Relaxed crystal structures

LiSO3F (C2/m), relaxed in rev-vdW-DF2:
{"group": "C2/m", "cell": {"a": 8.521, "b": 7.57, "c": 4.83, "beta": 92.3}, "sites": [["Li", "4g", 0, 0.1933, 0], ["S", "4i", 0.2922, 0, 0.284], ["O", "4i", 0.1265, 0, 0.1866], ["O", "8j", 0.1256, 0.337, 0.7698], ["F", "4i", 0.2803, 0, 0.6131]]}

Li2B2O3F2 (P321), relaxed in rev-vdW-DF2:
{"group": "P321", "cell": {"a": 4.342, "c": 6.133}, "sites": [["Li", "2c", 0, 0, 0.2006], ["B", "2d", "1/3", "2/3", 0.0647], ["F", "2d", "1/3", "2/3", 0.3091], ["O", "3e", 0.3568, 0, 0]]}

LiB3O4F2 (P-4), relaxed in rev-vdW-DF2:
{"group": "P-4", "cell": {"a": 4.105, "c": 6.259}, "sites": [["B", "1a", 0, 0, 0], ["Li", "1c", 0.5, 0.5, 0], ["O", "4h", 0.1541, 0.2523, 0.1369], ["B", "2g", 0, 0.5, 0.2454], ["F", "2g", 0, 0.5, 0.4583]]}

LiPO2F2 (P-421m), relaxed in rev-vdW-DF2:
{"group": "P-42_1m", "cell": {"a": 4.191, "c": 8.988}, "sites": [["Li", "2a", 0, 0, 0], ["P", "2c", 0, 0.5, 0.2467], ["O", "4e", 0.1996, 0.6996, 0.1349], ["F", "4e", 0.1801, 0.6801, 0.3836]]}

LiBOF2 (C2221), relaxed in rev-vdW-DF2:
{"group": "C222_1", "cell": {"a": 10.155, "b": 4.362, "c": 4.044}, "sites": [["B", "4a", 0.9263, 0, 0], ["Li", "4a", 0.6322, 0, 0], ["O", "4b", 0, 0.1675, 0.25], ["F", "8c", 0.8386, 0.2175, 0.843]]}
